Relaxed structures from a DFT study of Hf on Zr's site in free-standing monolayer 1T-ZrSe2

They can include metastable forms and reference structures, such as a clean host or a free molecule. Learned potentials proposed many of the starting structures, and made any amorphous part.

A slab (HfSe72Zr35, charge -1, net moment 1 μB), relaxed in r2SCAN+rVV10:
108
Lattice="22.7573 0 0 -11.3786 19.7084 0 0 0 19" pbc="T T F"
Se 1.877 1.085 7.941
Se 5.685 1.094 7.934
Se 9.48 1.094 7.935
Se 13.276 1.093 7.934
Se 17.071 1.093 7.934
Se 20.879 1.083 7.94
Se 0 4.38 7.928
Se 3.789 4.379 7.935
Se 7.584 4.38 7.927
Se 11.378 4.38 7.933
Se 15.172 4.38 7.926
Se 18.966 4.379 7.932
Se -1.896 7.664 7.937
Se 1.896 7.664 7.937
Se 5.686 7.664 7.936
Se 9.481 7.664 7.932
Se 13.274 7.665 7.933
Se 17.07 7.665 7.933
Se 3.792 10.95 7.93
Se -3.792 10.95 7.93
Se -0.001 10.951 7.937
Se 7.584 10.952 7.934
Se 11.378 10.95 7.926
Se 15.172 10.952 7.935
Se -5.691 14.235 7.938
Se -1.897 14.234 7.936
Se 1.895 14.234 7.937
Se 5.689 14.235 7.935
Se 9.482 14.238 7.934
Se 13.276 14.238 7.935
Se -7.587 17.519 7.931
Se -3.796 17.519 7.937
Se -0.001 17.519 7.929
Se 3.794 17.519 7.936
Se 7.586 17.519 7.93
Se 11.38 17.54 7.942
Hf 0 0 9.501
Zr 3.787 0.002 9.5
Zr 7.584 0.001 9.5
Zr 11.379 0.001 9.5
Zr 15.174 0.001 9.5
Zr 18.97 -0.001 9.5
Zr -1.896 3.282 9.496
Zr 1.892 3.283 9.5
Zr 5.687 3.284 9.499
Zr 9.481 3.285 9.499
Zr 13.275 3.285 9.497
Zr 17.069 3.284 9.497
Zr -3.793 6.569 9.5
Zr -0.001 6.57 9.503
Zr 3.792 6.568 9.501
Zr 7.585 6.569 9.499
Zr 11.378 6.57 9.497
Zr 15.171 6.569 9.497
Zr -5.69 9.854 9.5
Zr -1.897 9.855 9.502
Zr 1.897 9.854 9.502
Zr 5.689 9.854 9.5
Zr 9.482 9.855 9.498
Zr 13.275 9.854 9.498
Zr -7.586 13.14 9.501
Zr -3.794 13.141 9.502
Zr 0 13.139 9.503
Zr 3.793 13.14 9.502
Zr 7.586 13.14 9.499
Zr 11.379 13.14 9.497
Zr -9.484 16.427 9.503
Zr -5.692 16.427 9.505
Zr -1.897 16.424 9.502
Zr 1.897 16.425 9.501
Zr 5.691 16.425 9.503
Zr 9.485 16.426 9.499
Se -0.002 2.169 11.057
Se 3.792 2.19 11.071
Se 7.585 2.19 11.064
Se 11.379 2.191 11.071
Se 15.173 2.19 11.064
Se 18.966 2.191 11.069
Se -1.897 5.471 11.065
Se 1.896 5.471 11.066
Se 5.689 5.475 11.066
Se 9.483 5.475 11.063
Se 13.275 5.475 11.063
Se 17.068 5.474 11.062
Se -3.793 8.757 11.066
Se 0 8.759 11.074
Se 3.794 8.758 11.067
Se 7.586 8.76 11.071
Se 11.379 8.759 11.063
Se 15.171 8.759 11.07
Se -5.691 12.045 11.067
Se -1.896 12.044 11.067
Se 1.896 12.045 11.068
Se 5.692 12.046 11.065
Se 9.482 12.045 11.064
Se 13.275 12.045 11.063
Se -7.588 15.331 11.068
Se -3.793 15.33 11.074
Se 0 15.329 11.067
Se 3.793 15.33 11.074
Se 7.59 15.33 11.066
Se 11.378 15.329 11.071
Se -9.501 18.626 11.06
Se -5.693 18.617 11.066
Se -1.898 18.616 11.066
Se 1.898 18.616 11.065
Se 5.693 18.616 11.067
Se 9.501 18.624 11.059

A slab (HfSe72Zr35, charge -2, net moment 2 μB), relaxed in r2SCAN+rVV10:
108
Lattice="22.7573 0 0 -11.3786 19.7084 0 0 0 19" pbc="T T F"
Se 1.879 1.086 7.938
Se 5.686 1.095 7.933
Se 9.479 1.094 7.932
Se 13.275 1.094 7.933
Se 17.071 1.094 7.93
Se 20.879 1.086 7.941
Se 0 4.38 7.929
Se 3.789 4.381 7.929
Se 7.583 4.381 7.927
Se 11.377 4.381 7.927
Se 15.17 4.382 7.925
Se 18.969 4.379 7.928
Se -1.895 7.666 7.931
Se 1.895 7.666 7.934
Se 5.687 7.666 7.93
Se 9.481 7.666 7.931
Se 13.274 7.667 7.929
Se 17.069 7.667 7.931
Se -3.793 10.952 7.931
Se -0.001 10.952 7.931
Se 3.791 10.951 7.929
Se 7.585 10.953 7.929
Se 11.377 10.953 7.928
Se 15.171 10.954 7.93
Se -5.69 14.235 7.934
Se -1.897 14.236 7.936
Se 1.895 14.235 7.933
Se 5.688 14.235 7.935
Se 9.482 14.238 7.931
Se 13.274 14.239 7.934
Se -7.586 17.52 7.93
Se -3.793 17.521 7.933
Se -0.001 17.52 7.932
Se 3.793 17.52 7.931
Se 7.586 17.52 7.93
Se 11.379 17.54 7.938
Zr 3.792 0.004 9.499
Zr 7.589 0.002 9.504
Zr 11.382 0.001 9.502
Zr 15.176 0.003 9.5
Zr 18.973 0 9.5
Zr -1.89 3.284 9.502
Zr 1.895 3.287 9.501
Zr 5.689 3.285 9.499
Zr 9.483 3.287 9.499
Zr 13.276 3.286 9.498
Zr 17.072 3.285 9.496
Zr -3.792 6.569 9.497
Zr 0 6.573 9.501
Zr 3.794 6.569 9.501
Zr 7.586 6.57 9.499
Zr 11.378 6.571 9.499
Zr 15.171 6.569 9.497
Zr -5.687 9.855 9.5
Zr -1.895 9.856 9.503
Zr 1.899 9.854 9.501
Zr 5.69 9.853 9.501
Zr 9.482 9.854 9.5
Zr 13.276 9.854 9.499
Zr -7.584 13.14 9.502
Zr -3.791 13.141 9.503
Zr 0.003 13.138 9.503
Zr 3.794 13.139 9.502
Zr 7.585 13.136 9.5
Zr 11.379 13.138 9.501
Zr -9.484 16.424 9.5
Zr -5.691 16.428 9.5
Zr -1.896 16.422 9.504
Zr 1.896 16.424 9.504
Zr 5.688 16.426 9.501
Zr 9.479 16.421 9.501
Hf -11.375 19.705 9.498
Se 0.003 2.167 11.061
Se 3.795 2.188 11.071
Se 7.587 2.191 11.071
Se 11.383 2.19 11.071
Se 15.176 2.19 11.068
Se 18.967 2.189 11.069
Se -1.894 5.471 11.067
Se 1.899 5.471 11.07
Se 5.692 5.473 11.067
Se 9.485 5.474 11.069
Se 13.279 5.474 11.065
Se 17.071 5.473 11.066
Se -3.791 8.755 11.07
Se 0.003 8.756 11.074
Se 3.796 8.757 11.073
Se 7.589 8.757 11.072
Se 11.381 8.757 11.07
Se 15.174 8.757 11.07
Se -5.689 12.044 11.069
Se -1.893 12.042 11.073
Se 1.9 12.042 11.07
Se 5.694 12.044 11.071
Se 9.485 12.043 11.067
Se 13.277 12.044 11.069
Se -7.586 15.331 11.071
Se -3.79 15.328 11.075
Se 0.003 15.328 11.075
Se 3.798 15.328 11.074
Se 7.591 15.33 11.071
Se 11.382 15.328 11.071
Se -9.5 18.625 11.059
Se -5.692 18.615 11.07
Se -1.895 18.615 11.07
Se 1.901 18.615 11.07
Se 5.696 18.615 11.067
Se 9.504 18.625 11.06

A slab (HfSe72Zr35, charge +1, net moment 1 μB), relaxed in HSE06:
108
Lattice="22.7534 0 0 -11.3767 19.705 0 0 0 19" pbc="T T F"
Se -1.918 7.633 7.788
Se 1.92 7.629 7.828
Se -3.83 10.949 7.785
Se -0.012 10.944 7.764
Se 3.812 10.944 7.791
Se -1.916 14.272 7.828
Se 1.899 14.256 7.793
Se -8.114 18.056 7.844
Se 2.064 0.423 7.86
Se 13.25 1.106 7.924
Se 17.067 1.089 7.886
Se 18.989 4.342 7.882
Se 15.161 4.369 7.892
Se 5.723 7.624 7.873
Se 9.476 7.645 7.924
Se 13.257 7.667 7.894
Se 17.051 7.657 7.859
Se 7.593 10.936 7.865
Se 11.37 10.958 7.881
Se 15.149 10.995 7.883
Se 5.693 14.239 7.854
Se 9.453 14.233 7.917
Se 13.26 14.323 7.949
Se 3.781 17.537 7.865
Se 7.564 17.5 7.917
Se -0.021 17.571 7.869
Se 20.931 1.034 7.955
Se 9.432 1.099 8.009
Se 0.108 4.295 7.956
Se 3.758 4.29 8.046
Se 7.561 4.344 8.01
Se 11.349 4.368 7.957
Se -5.708 14.371 7.96
Se -3.894 17.535 8.046
Se 11.238 17.453 8.012
Se 5.635 1.073 8.179
Zr -1.905 9.85 9.337
Zr 1.891 9.864 9.318
Zr 0.004 13.132 9.317
Zr -0.058 6.631 9.351
Zr 15.164 6.569 9.442
Zr 18.935 6.556 9.42
Zr 3.852 6.65 9.421
Zr 17.039 9.841 9.42
Zr 5.693 9.882 9.405
Zr -3.769 13.056 9.353
Zr 3.766 13.126 9.364
Zr 7.548 13.121 9.437
Zr -1.797 16.437 9.418
Zr 1.919 16.417 9.404
Zr 5.651 16.404 9.44
Zr 11.388 0.022 9.526
Zr 15.146 0.005 9.461
Zr 13.286 3.297 9.492
Zr 17.064 3.286 9.454
Zr 20.852 3.267 9.473
Zr 7.606 6.575 9.528
Zr 11.391 6.58 9.492
Zr 9.47 9.836 9.46
Zr 13.272 9.858 9.453
Zr 11.329 13.092 9.452
Zr 15.15 13.147 9.476
Zr 7.521 19.693 9.458
Zr 7.622 0.026 9.631
Zr 5.726 3.313 9.635
Zr 9.506 3.304 9.574
Zr 9.382 16.373 9.557
Zr 13.114 16.388 9.606
Hf 11.268 19.591 9.607
Zr 1.899 3.555 9.75
Zr -5.447 16.288 9.756
Zr 3.839 0.036 9.919
Se -3.776 8.769 10.936
Se -0.012 8.778 10.92
Se -1.885 12.024 10.918
Se 1.863 12.027 10.906
Se 0.033 2.13 11.014
Se 15.185 2.186 11.028
Se 18.965 2.185 11.026
Se -1.887 5.495 10.969
Se 13.292 5.489 11.04
Se 17.078 5.481 11.006
Se 3.75 8.791 10.958
Se 7.561 8.8 11.029
Se 11.379 8.78 11.027
Se 15.178 8.771 11.008
Se -5.666 12.041 10.97
Se 5.63 12.023 10.98
Se 9.454 12.041 11.019
Se 13.266 12.055 11.023
Se 0.004 15.28 10.957
Se 3.74 15.291 10.983
Se -7.61 15.385 11.019
Se 1.914 18.575 11.026
Se 5.667 18.595 11.021
Se 11.408 2.19 11.097
Se 9.494 5.507 11.096
Se 5.668 5.556 11.093
Se 1.864 5.652 11.115
Se -3.651 15.211 11.121
Se 7.468 15.265 11.056
Se 11.289 15.277 11.111
Se -1.842 18.558 11.09
Se 9.397 18.574 11.111
Se 7.612 2.209 11.186
Se 3.739 2.278 11.236
Se -5.649 18.527 11.229
Se -9.58 18.572 11.21

A slab (HfSe72Zr35, net moment 2 μB), relaxed in HSE06:
108
Lattice="22.7534 0 0 -11.3767 19.705 0 0 0 19" pbc="T T F"
Se 2.058 0.423 7.848
Se -1.921 7.636 7.792
Se 1.913 7.637 7.834
Se -3.831 10.944 7.792
Se -0.013 10.943 7.78
Se 3.805 10.944 7.808
Se -1.913 14.264 7.834
Se 1.896 14.251 7.807
Se -8.115 18.059 7.832
Se 13.25 1.102 7.922
Se 17.062 1.086 7.888
Se 0.1 4.302 7.95
Se 18.984 4.343 7.882
Se 15.158 4.368 7.894
Se 5.716 7.63 7.873
Se 9.473 7.647 7.923
Se 13.254 7.667 7.894
Se 17.048 7.656 7.86
Se 7.587 10.934 7.875
Se 11.366 10.956 7.886
Se 15.146 10.991 7.884
Se 5.685 14.236 7.866
Se 9.445 14.228 7.921
Se 13.255 14.32 7.948
Se 3.777 17.531 7.876
Se 7.555 17.496 7.922
Se -0.019 17.563 7.872
Se 20.924 1.032 7.952
Se 9.435 1.098 7.997
Se 3.756 4.297 8.036
Se 7.561 4.347 7.998
Se 11.349 4.368 7.953
Se -5.707 14.36 7.952
Se -3.886 17.531 8.036
Se 11.236 17.45 8.011
Se 5.637 1.073 8.161
Zr 1.892 9.869 9.34
Zr 0.008 13.13 9.339
Zr -0.058 6.641 9.363
Zr 15.161 6.568 9.446
Zr 18.936 6.56 9.423
Zr 3.848 6.657 9.424
Zr 17.042 9.841 9.424
Zr -1.902 9.851 9.352
Zr 5.689 9.882 9.419
Zr -3.76 13.053 9.364
Zr 3.766 13.126 9.387
Zr -1.795 16.431 9.422
Zr 1.918 16.414 9.419
Zr 11.389 0.019 9.524
Zr 15.142 0.003 9.469
Zr 13.282 3.295 9.494
Zr 17.06 3.285 9.458
Zr 20.85 3.272 9.467
Zr 7.604 6.577 9.525
Zr 11.387 6.578 9.494
Zr 9.466 9.835 9.468
Zr 13.269 9.854 9.459
Zr 7.541 13.117 9.452
Zr 11.325 13.089 9.458
Zr 15.153 13.143 9.473
Zr 5.646 16.401 9.455
Zr 7.516 19.692 9.464
Zr 7.628 0.025 9.617
Zr 5.727 3.319 9.619
Zr 9.505 3.304 9.566
Zr 9.376 16.368 9.556
Zr 13.109 16.384 9.604
Hf 11.262 19.589 9.603
Zr 1.895 3.562 9.735
Zr -5.447 16.283 9.737
Zr 3.849 0.04 9.9
Se -3.778 8.768 10.947
Se -0.011 8.778 10.939
Se -1.885 12.026 10.939
Se 1.866 12.028 10.935
Se 0.037 2.132 11.005
Se 15.185 2.19 11.034
Se 18.968 2.189 11.027
Se -1.888 5.493 10.975
Se 13.292 5.489 11.045
Se 17.078 5.482 11.011
Se 3.756 8.788 10.975
Se 7.566 8.796 11.039
Se 11.381 8.78 11.034
Se 15.179 8.771 11.012
Se -5.668 12.043 10.977
Se 5.635 12.023 11.003
Se 9.458 12.041 11.031
Se 13.269 12.056 11.027
Se 0.004 15.285 10.974
Se 3.743 15.296 11.004
Se -7.607 15.387 11.013
Se 1.914 18.582 11.039
Se 5.67 18.598 11.034
Se 11.407 2.193 11.096
Se 9.495 5.506 11.097
Se 1.868 5.647 11.118
Se 5.67 5.552 11.092
Se -3.655 15.218 11.12
Se 7.475 15.268 11.069
Se 11.291 15.28 11.114
Se -1.844 18.562 11.09
Se 9.4 18.575 11.113
Se 7.612 2.21 11.175
Se 3.741 2.279 11.22
Se -5.647 18.528 11.215
Se -9.573 18.576 11.196

A slab (HfSe72Zr35, charge +2), relaxed in rev-vdW-DF2:
108
Lattice="22.6628 0 0 -11.3314 19.6266 0 0 0 19" pbc="T T F"
Se 1.864 1.081 7.912
Se 5.653 1.088 7.907
Se 9.434 1.086 7.909
Se 13.212 1.086 7.911
Se 16.99 1.086 7.911
Se 20.78 1.08 7.913
Se -0.009 4.362 7.914
Se 3.763 4.36 7.911
Se 7.544 4.361 7.907
Se 11.323 4.359 7.907
Se 15.1 4.359 7.909
Se 18.88 4.359 7.911
Se -1.895 7.631 7.918
Se 1.877 7.632 7.92
Se 5.653 7.632 7.914
Se 9.432 7.632 7.909
Se 13.211 7.631 7.909
Se 16.99 7.63 7.912
Se -3.784 10.903 7.917
Se -0.009 10.902 7.921
Se 3.766 10.903 7.921
Se 7.542 10.904 7.915
Se 11.321 10.903 7.91
Se 15.1 10.903 7.91
Se -5.673 14.173 7.913
Se -1.897 14.172 7.919
Se 1.879 14.172 7.921
Se 5.654 14.173 7.919
Se 9.431 14.175 7.912
Se 13.21 14.176 7.909
Se -7.564 17.444 7.908
Se -3.786 17.442 7.912
Se -0.008 17.441 7.916
Se 3.768 17.442 7.918
Se 7.542 17.443 7.913
Se 11.321 17.462 7.912
Zr 3.764 -0.001 9.491
Zr 7.544 -0.002 9.494
Zr 11.322 -0.002 9.497
Zr 15.1 -0.002 9.499
Zr 18.879 -0.002 9.495
Zr 1.878 3.267 9.498
Zr 5.655 3.269 9.492
Zr 9.434 3.269 9.491
Zr 13.211 3.269 9.494
Zr 16.989 3.268 9.494
Zr 20.767 3.267 9.496
Zr -0.01 6.539 9.506
Zr 3.767 6.539 9.501
Zr 7.545 6.54 9.496
Zr 11.322 6.54 9.493
Zr 15.099 6.54 9.495
Zr 18.876 6.54 9.5
Zr -1.898 9.811 9.505
Zr 1.879 9.811 9.508
Zr 5.656 9.811 9.502
Zr 9.434 9.812 9.496
Zr 13.211 9.812 9.494
Zr 16.988 9.812 9.497
Zr -3.787 13.083 9.505
Zr -0.01 13.083 9.507
Zr 3.768 13.083 9.508
Zr 7.545 13.083 9.502
Zr 11.322 13.084 9.494
Zr 15.098 13.084 9.495
Zr -5.677 16.355 9.497
Zr -1.899 16.354 9.503
Zr 1.879 16.354 9.506
Zr 5.657 16.355 9.505
Zr 9.434 16.356 9.495
Zr 13.208 16.357 9.493
Hf 11.322 19.624 9.492
Se -0.01 2.159 11.076
Se 3.769 2.177 11.079
Se 7.544 2.18 11.078
Se 11.321 2.181 11.08
Se 15.1 2.181 11.081
Se 18.877 2.178 11.081
Se -1.899 5.444 11.086
Se 1.88 5.444 11.087
Se 5.658 5.447 11.082
Se 9.434 5.449 11.079
Se 13.21 5.45 11.08
Se 16.987 5.448 11.082
Se -3.79 8.719 11.086
Se -0.01 8.719 11.092
Se 3.77 8.719 11.089
Se 7.548 8.719 11.083
Se 11.323 8.72 11.08
Se 15.098 8.721 11.081
Se -5.679 11.992 11.084
Se -1.9 11.992 11.091
Se 1.879 11.992 11.093
Se 5.659 11.992 11.09
Se 9.436 11.992 11.083
Se 13.21 11.993 11.08
Se -7.568 15.266 11.08
Se -3.79 15.266 11.086
Se -0.01 15.265 11.091
Se 3.769 15.265 11.091
Se 7.55 15.267 11.086
Se 11.323 15.265 11.08
Se -9.468 18.544 11.074
Se -5.679 18.537 11.079
Se -1.9 18.538 11.083
Se 1.879 18.538 11.086
Se 5.661 18.538 11.085
Se 9.45 18.544 11.075

A slab (HfSe128Zr63, charge +2), relaxed in r2SCAN+rVV10:
192
Lattice="30.3431 0 0 -15.1715 26.2779 0 0 0 19" pbc="T T F"
Se -3.815 10.917 7.724
Se 0.002 10.915 7.706
Se -5.725 14.229 7.722
Se -1.912 14.225 7.676
Se 1.912 14.226 7.691
Se -3.82 17.54 7.707
Se 0 17.54 7.694
Se 3.807 17.53 7.737
Se -1.902 7.605 7.77
Se 1.941 7.601 7.825
Se 24.647 7.622 7.82
Se 3.835 10.915 7.765
Se 22.73 10.93 7.796
Se 5.718 14.222 7.766
Se 9.501 14.219 7.842
Se 20.825 14.248 7.809
Se -7.635 17.544 7.764
Se 7.601 17.525 7.809
Se 1.899 20.84 7.775
Se 5.699 20.822 7.816
Se -5.718 20.875 7.826
Se -1.904 20.86 7.771
Se 17.055 1.116 7.931
Se 20.861 1.097 7.906
Se 24.671 1.071 7.91
Se 26.59 4.314 7.887
Se 18.953 4.374 7.929
Se 22.761 4.352 7.89
Se 5.744 7.603 7.912
Se 20.843 7.644 7.873
Se 17.051 7.652 7.934
Se 7.618 10.911 7.856
Se 11.389 10.927 7.913
Se 15.162 10.94 7.913
Se 18.941 10.941 7.865
Se 13.276 14.236 7.882
Se 17.049 14.253 7.87
Se 11.38 17.524 7.874
Se 15.16 17.55 7.888
Se 18.933 17.589 7.874
Se 9.484 20.812 7.888
Se -0.016 24.138 7.869
Se 3.787 24.118 7.86
Se 7.585 24.094 7.891
Se -3.816 24.169 7.917
Se -11.877 24.641 7.936
Se 2.07 0.465 7.966
Se 28.541 1.015 8.003
Se 13.244 1.122 7.997
Se 0.123 4.258 7.979
Se 15.151 4.379 7.984
Se 9.489 7.623 7.987
Se 13.266 7.644 7.976
Se 13.247 20.823 7.956
Se 17.052 20.922 7.985
Se -9.52 20.974 7.977
Se 11.369 24.066 7.966
Se 9.436 1.108 8.101
Se 3.783 4.265 8.095
Se 7.575 4.333 8.098
Se 11.352 4.362 8.051
Se 15.052 24.045 8.08
Se -7.691 24.137 8.097
Se 5.639 1.071 8.272
Zr 0 13.143 9.23
Zr -1.893 16.422 9.231
Zr -0.048 6.622 9.343
Zr 24.644 9.847 9.343
Zr -1.913 9.873 9.286
Zr 1.897 9.867 9.291
Zr -3.799 13.134 9.256
Zr 3.786 13.142 9.288
Zr 22.747 13.133 9.338
Zr -5.679 16.398 9.283
Zr 1.893 16.422 9.259
Zr 5.676 16.417 9.325
Zr -7.562 19.638 9.34
Zr -3.781 19.702 9.294
Zr -0.001 19.702 9.295
Zr 3.778 19.702 9.331
Zr 22.75 6.567 9.422
Zr 26.531 6.554 9.399
Zr 5.708 9.89 9.406
Zr 20.859 9.854 9.411
Zr 7.588 13.149 9.379
Zr 11.374 13.132 9.447
Zr 18.959 13.135 9.407
Zr 9.466 16.418 9.401
Zr 17.06 16.425 9.441
Zr 20.839 16.415 9.387
Zr 7.554 19.692 9.401
Zr -1.856 22.993 9.416
Zr 1.906 22.992 9.393
Zr 5.675 22.984 9.417
Zr 15.18 0.009 9.505
Zr 18.954 0.002 9.47
Zr 17.078 3.291 9.522
Zr 20.86 3.285 9.479
Zr 24.649 3.277 9.462
Zr 28.446 3.261 9.501
Zr 3.856 6.641 9.45
Zr 15.184 6.578 9.542
Zr 18.967 6.572 9.485
Zr 9.493 9.859 9.489
Zr 13.285 9.863 9.506
Zr 17.071 9.857 9.476
Zr 15.171 13.14 9.456
Zr 13.252 16.403 9.45
Zr 11.334 19.684 9.474
Zr 15.122 19.672 9.476
Zr 18.945 19.72 9.493
Zr -5.594 23.013 9.452
Zr 9.437 22.972 9.486
Zr 7.554 26.27 9.475
Zr 11.321 26.258 9.499
Zr 11.406 0.022 9.604
Zr 13.299 3.299 9.587
Zr 7.617 6.584 9.596
Zr 11.402 6.586 9.579
Zr 13.182 22.946 9.612
Zr 7.631 0.029 9.72
Zr 5.735 3.313 9.721
Zr 9.515 3.306 9.676
Zr 16.925 22.971 9.675
Hf 15.071 26.172 9.683
Zr 1.907 3.518 9.783
Zr -9.265 22.878 9.79
Zr 3.841 0.039 10.031
Se -1.892 12.053 10.825
Se 1.868 12.057 10.838
Se -3.783 15.327 10.824
Se -0.018 15.318 10.806
Se -1.901 18.581 10.842
Se -3.77 8.782 10.896
Se -0.007 8.785 10.881
Se -5.663 12.061 10.872
Se 5.645 12.07 10.927
Se 20.887 12.065 10.949
Se -7.557 15.337 10.89
Se 3.754 15.321 10.858
Se 7.54 15.325 10.937
Se -5.671 18.592 10.881
Se 1.87 18.582 10.862
Se 5.642 18.585 10.921
Se -0.003 21.845 10.937
Se 3.764 21.857 10.95
Se 22.769 2.186 11.035
Se -1.88 5.505 10.972
Se 20.89 5.485 11.028
Se 24.674 5.487 10.992
Se 3.752 8.812 10.959
Se 18.993 8.782 11.022
Se 22.786 8.778 10.956
Se 9.455 12.08 11.004
Se 13.273 12.074 11.035
Se 17.087 12.071 11.012
Se 11.353 15.338 11
Se 15.173 15.344 11.011
Se 18.981 15.342 10.976
Se -9.448 18.609 10.964
Se 9.424 18.578 10.996
Se 13.253 18.597 11.038
Se 17.064 18.618 11.032
Se -3.77 21.836 10.963
Se 7.524 21.862 11.006
Se 1.908 25.141 11.022
Se 5.681 25.155 11.022
Se 0.025 2.136 11.076
Se 15.202 2.171 11.105
Se 18.984 2.176 11.056
Se 26.552 2.19 11.051
Se 13.299 5.493 11.137
Se 17.097 5.483 11.083
Se 1.863 5.64 11.125
Se 7.557 8.827 11.056
Se 11.377 8.802 11.092
Se 15.189 8.789 11.074
Se -7.452 21.78 11.13
Se 11.268 21.833 11.101
Se -11.399 21.941 11.078
Se -1.858 25.126 11.067
Se 9.455 25.17 11.058
Se 11.418 2.179 11.188
Se 9.492 5.519 11.183
Se 5.66 5.574 11.157
Se 15.088 21.838 11.158
Se -5.625 25.11 11.159
Se 13.193 25.151 11.166
Se 7.616 2.209 11.285
Se 3.741 2.291 11.324
Se -13.383 25.146 11.298
Se -9.436 25.09 11.315

A slab (HfSe72Zr35), relaxed in rev-vdW-DF2:
108
Lattice="22.6628 0 0 -11.3314 19.6266 0 0 0 19" pbc="T T F"
Se 1.876 1.082 7.922
Se 5.664 1.088 7.919
Se 9.441 1.088 7.918
Se 13.219 1.089 7.916
Se 16.998 1.088 7.915
Se 20.786 1.083 7.92
Se 0.002 4.362 7.92
Se 3.776 4.361 7.918
Se 7.554 4.361 7.916
Se 11.331 4.361 7.915
Se 15.109 4.362 7.915
Se 18.889 4.362 7.916
Se -1.887 7.633 7.921
Se 1.888 7.633 7.921
Se 5.664 7.633 7.918
Se 9.442 7.633 7.915
Se 13.22 7.633 7.916
Se 16.998 7.634 7.918
Se -3.776 10.905 7.922
Se 0 10.904 7.922
Se 3.776 10.904 7.921
Se 7.553 10.904 7.918
Se 11.332 10.903 7.917
Se 15.11 10.906 7.919
Se -5.665 14.175 7.922
Se -1.889 14.175 7.922
Se 1.887 14.174 7.922
Se 5.664 14.175 7.92
Se 9.443 14.176 7.918
Se 13.221 14.177 7.919
Se -7.553 17.445 7.921
Se -3.777 17.445 7.921
Se 0 17.444 7.921
Se 3.777 17.444 7.92
Se 7.555 17.444 7.919
Se 11.332 17.46 7.923
Hf -0.001 -0.002 9.499
Zr 3.775 -0.001 9.501
Zr 7.554 -0.001 9.501
Zr 11.332 -0.001 9.5
Zr 15.109 0 9.498
Zr 18.886 0.001 9.497
Zr -1.888 3.269 9.498
Zr 1.887 3.269 9.5
Zr 5.663 3.269 9.498
Zr 9.441 3.271 9.497
Zr 13.219 3.271 9.496
Zr 16.998 3.271 9.493
Zr -3.776 6.541 9.499
Zr 0.001 6.541 9.503
Zr 3.777 6.541 9.5
Zr 7.554 6.541 9.497
Zr 11.332 6.542 9.496
Zr 15.109 6.543 9.497
Zr -5.665 9.813 9.501
Zr -1.889 9.813 9.504
Zr 1.888 9.813 9.503
Zr 5.665 9.813 9.501
Zr 9.443 9.813 9.499
Zr 13.22 9.815 9.499
Zr -7.553 13.085 9.502
Zr -3.777 13.085 9.505
Zr 0 13.084 9.505
Zr 3.777 13.085 9.503
Zr 7.554 13.084 9.499
Zr 11.331 13.085 9.499
Zr -9.444 16.355 9.501
Zr -5.667 16.357 9.504
Zr -1.889 16.355 9.504
Zr 1.888 16.355 9.503
Zr 5.666 16.357 9.501
Zr 9.442 16.356 9.5
Se 0 2.166 11.077
Se 3.777 2.18 11.082
Se 7.554 2.182 11.08
Se 11.333 2.182 11.079
Se 15.111 2.182 11.077
Se 18.886 2.18 11.078
Se -1.89 5.449 11.082
Se 1.889 5.448 11.083
Se 16.997 5.449 11.078
Se 5.666 5.451 11.079
Se 9.443 5.451 11.078
Se 13.22 5.451 11.078
Se -3.778 8.721 11.083
Se 0 8.721 11.085
Se 3.778 8.722 11.083
Se 7.555 8.722 11.08
Se 11.332 8.722 11.079
Se 15.108 8.721 11.08
Se -5.668 11.994 11.084
Se -1.889 11.993 11.085
Se 1.889 11.994 11.085
Se 5.667 11.994 11.083
Se 9.443 11.995 11.08
Se 13.219 11.994 11.081
Se -7.558 15.267 11.084
Se -3.778 15.266 11.085
Se 0.001 15.266 11.085
Se 3.779 15.266 11.084
Se 7.557 15.266 11.082
Se 11.332 15.265 11.082
Se -9.458 18.545 11.078
Se -5.669 18.538 11.084
Se -1.889 18.538 11.083
Se 1.89 18.538 11.082
Se 5.668 18.539 11.081
Se 9.454 18.544 11.077
